Relaxed structures from a DFT study of a vacancy of N at the 180° domain wall on (21-30) in wurtzite AlN

They can include metastable forms and reference structures, such as a clean host or a free molecule. Learned potentials proposed many of the starting structures, and made any amorphous part.

The defect with the wall at one place (Al108N107, charge +1), relaxed in r2SCAN+rVV10:
215
Lattice="9.6921 0 0 0 8.5401 0 0 3.0522 28.6031" pbc="T T T"
N 2.542 0.247 0.383
N 7.387 0.247 0.383
Al 4.474 0.26 0.39
Al 9.319 0.26 0.39
N 0.118 2.069 0.737
Al 2.051 2.055 0.738
N 4.964 2.069 0.738
Al 6.896 2.055 0.738
N 2.539 5.745 1.444
N 7.385 5.745 1.443
Al 9.32 5.749 1.45
Al 4.474 5.749 1.45
N 0.131 7.571 1.783
Al 2.031 7.564 1.771
N 4.977 7.571 1.784
Al 6.877 7.564 1.771
N 2.552 2.692 2.486
Al 4.455 2.692 2.478
N 7.398 2.692 2.486
Al 9.301 2.692 2.478
N 0.13 4.518 2.839
Al 2.033 4.521 2.828
N 4.976 4.518 2.84
Al 6.879 4.521 2.828
N 2.55 8.181 3.541
Al 4.455 8.184 3.54
N 7.396 8.181 3.541
Al 9.301 8.184 3.539
N 0.127 1.472 3.894
Al 2.033 1.469 3.888
N 4.973 1.472 3.895
Al 6.879 1.469 3.888
N 2.55 5.129 4.598
Al 4.455 5.13 4.594
N 7.396 5.129 4.598
Al 9.302 5.13 4.593
N 0.128 6.96 4.949
Al 2.034 6.959 4.94
Al 6.88 6.959 4.94
N 4.973 6.96 4.951
Al 4.456 2.081 5.647
Al 9.302 2.081 5.645
N 2.55 2.08 5.656
N 7.396 2.08 5.656
N 0.127 3.91 6.007
Al 2.034 3.909 5.996
N 4.973 3.91 6.009
Al 6.879 3.91 5.996
N 2.551 7.57 6.711
Al 4.456 7.571 6.702
N 7.396 7.57 6.712
Al 9.302 7.572 6.697
N 0.127 0.86 7.063
Al 2.034 0.859 7.052
N 4.973 0.86 7.065
Al 6.878 0.859 7.052
N 2.55 4.52 7.769
Al 4.455 4.521 7.758
N 7.396 4.52 7.769
Al 9.302 4.52 7.754
Al 2.036 6.35 8.106
Al 6.877 6.349 8.106
N 0.128 6.35 8.115
N 4.972 6.35 8.123
N 2.549 1.47 8.826
Al 4.455 1.471 8.813
N 7.396 1.47 8.826
Al 9.302 1.472 8.808
N 0.127 3.301 9.177
Al 2.034 3.299 9.161
N 4.972 3.3 9.18
Al 6.877 3.299 9.161
Al 9.299 6.968 9.847
N 2.551 6.96 9.883
Al 4.457 6.963 9.87
N 7.395 6.96 9.884
N 0.128 8.789 10.23
Al 2.037 8.79 10.22
N 4.971 8.791 10.236
Al 6.875 8.792 10.22
N 2.55 3.91 10.937
Al 4.456 3.908 10.927
N 7.395 3.911 10.938
Al 9.298 3.909 10.916
N 0.132 5.741 11.273
Al 2.04 5.736 11.269
N 4.968 5.741 11.299
Al 6.872 5.735 11.272
N 2.551 9.401 11.997
Al 4.458 9.398 11.986
N 7.395 9.402 11.998
Al 9.298 9.402 11.967
N 0.133 2.688 12.336
Al 2.041 2.689 12.326
Al 6.872 2.694 12.33
N 4.969 2.693 12.355
Al 4.45 6.346 13.047
Al 9.296 6.428 12.95
N 2.523 6.342 13.059
N 7.419 6.344 13.056
N 0.131 8.193 13.4
Al 2.04 8.19 13.4
N 4.968 8.17 13.402
Al 6.871 8.186 13.4
Al 9.302 3.19 14.089
N 2.528 3.31 14.108
Al 4.451 3.298 14.11
N 7.424 3.312 14.108
Al 2.051 5.128 14.466
N 4.975 5.127 14.461
Al 6.883 5.131 14.464
N 2.556 8.79 15.162
Al 4.457 8.791 15.17
N 7.397 8.79 15.16
Al 9.294 8.783 15.176
N 0.123 2.06 15.507
Al 2.061 2.067 15.509
N 4.958 2.077 15.494
Al 6.891 2.072 15.504
N 2.506 5.745 16.205
N 7.427 5.749 16.193
Al 4.462 5.758 16.209
Al 9.337 5.791 16.308
N 0.128 7.584 16.567
Al 2.061 7.575 16.568
N 4.96 7.56 16.556
Al 6.893 7.563 16.559
N 2.149 2.686 17.329
Al 5.059 2.7 17.341
N 6.994 2.687 17.323
Al 0.221 2.692 17.352
Al 2.637 4.489 17.704
N 4.567 4.514 17.672
Al 7.483 4.485 17.697
N 9.422 4.503 17.698
Al 0.225 8.197 18.424
N 2.156 8.186 18.389
Al 5.063 8.187 18.406
N 6.998 8.182 18.379
Al 2.664 10.005 18.735
N 4.562 10.011 18.722
Al 7.502 10.002 18.729
N 9.404 10.012 18.729
N 2.14 5.132 19.432
Al 5.081 5.132 19.435
N 6.984 5.13 19.422
Al 0.241 5.132 19.457
Al 2.662 6.961 19.791
N 4.563 6.957 19.781
Al 7.502 6.961 19.785
N 9.407 6.957 19.782
Al 0.236 10.624 20.505
N 2.141 10.621 20.484
Al 5.083 10.622 20.499
N 6.987 10.619 20.481
N 4.565 3.911 20.834
Al 7.502 3.907 20.849
N 9.408 3.911 20.841
Al 2.661 3.907 20.852
N 2.14 7.569 21.541
N 6.987 7.568 21.538
Al 0.235 7.571 21.559
Al 5.082 7.57 21.555
Al 2.658 9.399 21.903
N 4.564 9.4 21.892
Al 7.503 9.398 21.901
N 9.409 9.399 21.894
Al 0.234 4.52 22.612
N 2.141 4.52 22.598
Al 5.08 4.521 22.607
N 6.986 4.52 22.596
N 4.564 6.349 22.949
Al 2.658 6.349 22.959
Al 7.503 6.349 22.957
N 9.409 6.349 22.951
Al 0.234 10.01 23.666
N 2.14 10.01 23.654
Al 5.08 10.01 23.664
N 6.987 10.009 23.653
Al 2.659 3.299 24.012
N 4.564 3.301 24.006
Al 7.504 3.299 24.011
N 9.409 3.3 24.008
Al 0.235 6.961 24.718
N 2.14 6.958 24.71
Al 5.081 6.961 24.717
N 6.986 6.958 24.709
Al 2.659 8.786 25.065
N 4.564 8.789 25.063
Al 7.505 8.786 25.064
N 9.409 8.789 25.064
Al 0.235 3.909 25.778
N 2.138 3.912 25.766
Al 5.081 3.909 25.777
N 6.984 3.912 25.765
Al 2.659 5.738 26.127
N 4.561 5.738 26.118
Al 7.505 5.738 26.126
N 9.407 5.738 26.119
Al 0.236 9.406 26.834
N 2.137 9.398 26.821
Al 5.082 9.405 26.833
N 6.983 9.398 26.821
Al 2.64 11.22 27.155
N 4.575 11.225 27.161
Al 7.485 11.22 27.154
N 9.42 11.225 27.161
Al 0.217 6.375 27.867
N 2.15 6.36 27.867
Al 5.063 6.375 27.866
N 6.996 6.36 27.867
Al 2.64 8.169 28.215
N 4.572 8.182 28.221
Al 7.486 8.169 28.215
N 9.418 8.182 28.221

The defect with the wall at one place (Al108N107, charge +1), relaxed in r2SCAN+rVV10:
215
Lattice="9.6921 0 0 0 8.5401 0 0 3.0522 28.6031" pbc="T T T"
N 2.542 0.247 0.383
N 7.388 0.247 0.383
Al 4.474 0.26 0.39
Al 9.32 0.26 0.39
N 0.118 2.069 0.737
Al 2.051 2.055 0.738
N 4.965 2.069 0.737
Al 6.897 2.055 0.738
N 2.54 5.744 1.443
N 7.386 5.744 1.443
Al 9.321 5.749 1.45
Al 4.475 5.749 1.45
N 0.132 7.571 1.782
Al 2.032 7.564 1.771
N 4.978 7.571 1.783
Al 6.878 7.564 1.771
N 2.553 2.691 2.486
Al 4.455 2.691 2.478
N 7.399 2.691 2.486
Al 9.301 2.691 2.478
N 0.13 4.517 2.838
Al 2.034 4.52 2.827
N 4.976 4.517 2.839
Al 6.879 4.52 2.828
N 2.551 8.18 3.54
Al 4.456 8.183 3.539
N 7.397 8.18 3.54
Al 9.302 8.183 3.538
N 0.128 1.471 3.893
Al 2.034 1.468 3.888
N 4.974 1.471 3.894
Al 6.88 1.468 3.888
N 2.551 5.128 4.598
Al 4.456 5.129 4.593
N 7.397 5.128 4.598
Al 9.302 5.129 4.592
N 0.128 6.959 4.948
Al 2.035 6.958 4.939
Al 6.88 6.958 4.939
N 4.974 6.959 4.95
Al 4.457 2.08 5.646
Al 9.303 2.08 5.644
N 2.551 2.079 5.654
N 7.397 2.079 5.655
N 0.128 3.909 6.006
Al 2.034 3.908 5.995
N 4.974 3.909 6.008
Al 6.88 3.908 5.996
N 2.551 7.569 6.71
Al 4.457 7.57 6.701
N 7.397 7.568 6.711
Al 9.303 7.57 6.696
N 0.128 0.859 7.061
Al 2.034 0.858 7.051
N 4.974 0.859 7.064
Al 6.879 0.858 7.051
N 2.551 4.519 7.768
Al 4.456 4.519 7.757
N 7.397 4.519 7.768
Al 9.302 4.519 7.753
N 0.129 6.348 8.114
Al 2.036 6.348 8.104
N 4.973 6.349 8.122
Al 6.877 6.348 8.105
N 2.55 1.469 8.824
Al 4.456 1.47 8.812
N 7.397 1.468 8.825
Al 9.302 1.47 8.807
N 0.128 3.299 9.175
Al 2.034 3.298 9.16
N 4.973 3.299 9.179
Al 6.878 3.297 9.16
Al 9.3 6.965 9.847
N 2.551 6.959 9.881
Al 4.457 6.962 9.868
N 7.396 6.958 9.883
N 0.128 8.787 10.228
Al 2.037 8.789 10.218
N 4.972 8.79 10.234
Al 6.875 8.79 10.218
N 2.55 3.909 10.936
Al 4.456 3.908 10.926
N 7.395 3.909 10.938
Al 9.298 3.908 10.915
N 0.132 5.74 11.273
Al 2.04 5.736 11.267
N 4.97 5.74 11.298
Al 6.874 5.735 11.272
N 2.551 9.399 11.994
Al 4.457 9.396 11.983
N 7.395 9.4 11.996
Al 9.298 9.399 11.965
N 0.132 2.684 12.333
Al 2.041 2.688 12.327
Al 6.874 2.692 12.331
N 4.969 2.69 12.353
Al 4.452 6.347 13.047
Al 9.302 6.417 12.96
N 2.526 6.346 13.056
N 7.42 6.345 13.058
N 0.13 8.192 13.4
Al 2.039 8.193 13.399
N 4.969 8.172 13.402
Al 6.872 8.188 13.4
Al 9.303 3.199 14.082
N 2.526 3.304 14.108
Al 4.451 3.299 14.104
N 7.42 3.307 14.108
Al 2.055 5.127 14.455
N 4.972 5.128 14.46
Al 6.881 5.128 14.456
N 2.55 8.794 15.162
Al 4.455 8.787 15.166
N 7.396 8.794 15.162
Al 9.295 8.777 15.172
N 0.133 2.066 15.52
Al 2.037 2.075 15.533
N 4.971 2.08 15.508
Al 6.873 2.08 15.531
N 2.529 5.736 16.211
Al 4.447 5.742 16.228
N 7.418 5.737 16.212
Al 9.286 5.786 16.366
N 0.123 7.575 16.566
Al 2.061 7.573 16.561
N 4.953 7.559 16.554
Al 6.883 7.571 16.555
N 2.539 2.699 17.265
Al 4.472 2.711 17.268
N 7.386 2.7 17.262
Al 9.314 2.707 17.276
N 0.124 4.513 17.634
Al 2.058 4.503 17.632
N 4.957 4.525 17.61
Al 6.884 4.5 17.625
Al 0.227 8.203 18.421
N 2.154 8.181 18.384
Al 5.06 8.191 18.403
N 6.993 8.176 18.377
N 4.576 10.002 18.734
N 9.417 10.004 18.739
Al 2.646 9.989 18.755
Al 7.482 9.984 18.753
N 2.156 5.136 19.445
N 6.996 5.134 19.437
Al 0.227 5.142 19.487
Al 5.061 5.142 19.465
Al 2.664 6.957 19.791
N 4.562 6.963 19.783
Al 7.502 6.955 19.785
N 9.406 6.962 19.782
Al 0.237 10.624 20.498
N 2.139 10.623 20.486
Al 5.083 10.622 20.494
N 6.985 10.622 20.485
Al 2.662 3.91 20.848
N 4.563 3.909 20.838
Al 7.502 3.911 20.843
N 9.407 3.908 20.843
N 2.14 7.572 21.54
N 6.988 7.571 21.538
Al 0.236 7.576 21.561
Al 5.083 7.575 21.558
Al 2.659 9.4 21.907
N 4.564 9.403 21.893
Al 7.504 9.399 21.905
N 9.41 9.403 21.895
Al 0.236 4.52 22.616
N 2.141 4.519 22.598
Al 5.082 4.52 22.611
N 6.987 4.519 22.596
N 4.564 6.35 22.949
N 9.41 6.35 22.95
Al 2.658 6.349 22.958
Al 7.503 6.349 22.957
Al 0.234 10.011 23.667
N 2.141 10.011 23.656
Al 5.08 10.011 23.665
N 6.987 10.011 23.655
Al 2.659 3.3 24.013
N 4.564 3.301 24.007
Al 7.504 3.3 24.012
N 9.409 3.301 24.009
Al 0.235 6.961 24.718
N 2.141 6.958 24.71
Al 5.081 6.961 24.717
N 6.987 6.958 24.709
Al 2.659 8.787 25.066
N 4.564 8.789 25.064
Al 7.505 8.786 25.066
N 9.41 8.789 25.064
Al 0.235 3.909 25.779
N 2.139 3.912 25.766
Al 5.082 3.909 25.778
N 6.985 3.912 25.766
Al 2.66 5.738 26.127
N 4.562 5.738 26.119
Al 7.505 5.738 26.127
N 9.408 5.738 26.119
Al 0.237 9.406 26.834
N 2.137 9.398 26.822
Al 5.083 9.405 26.834
N 6.983 9.398 26.821
Al 2.641 11.22 27.155
N 4.575 11.225 27.161
Al 7.486 11.22 27.155
N 9.421 11.225 27.162
Al 0.218 6.374 27.867
N 2.15 6.36 27.867
Al 5.064 6.375 27.867
N 6.996 6.36 27.867
Al 2.641 8.169 28.215
N 4.573 8.182 28.221
Al 7.487 8.169 28.215
N 9.419 8.182 28.221
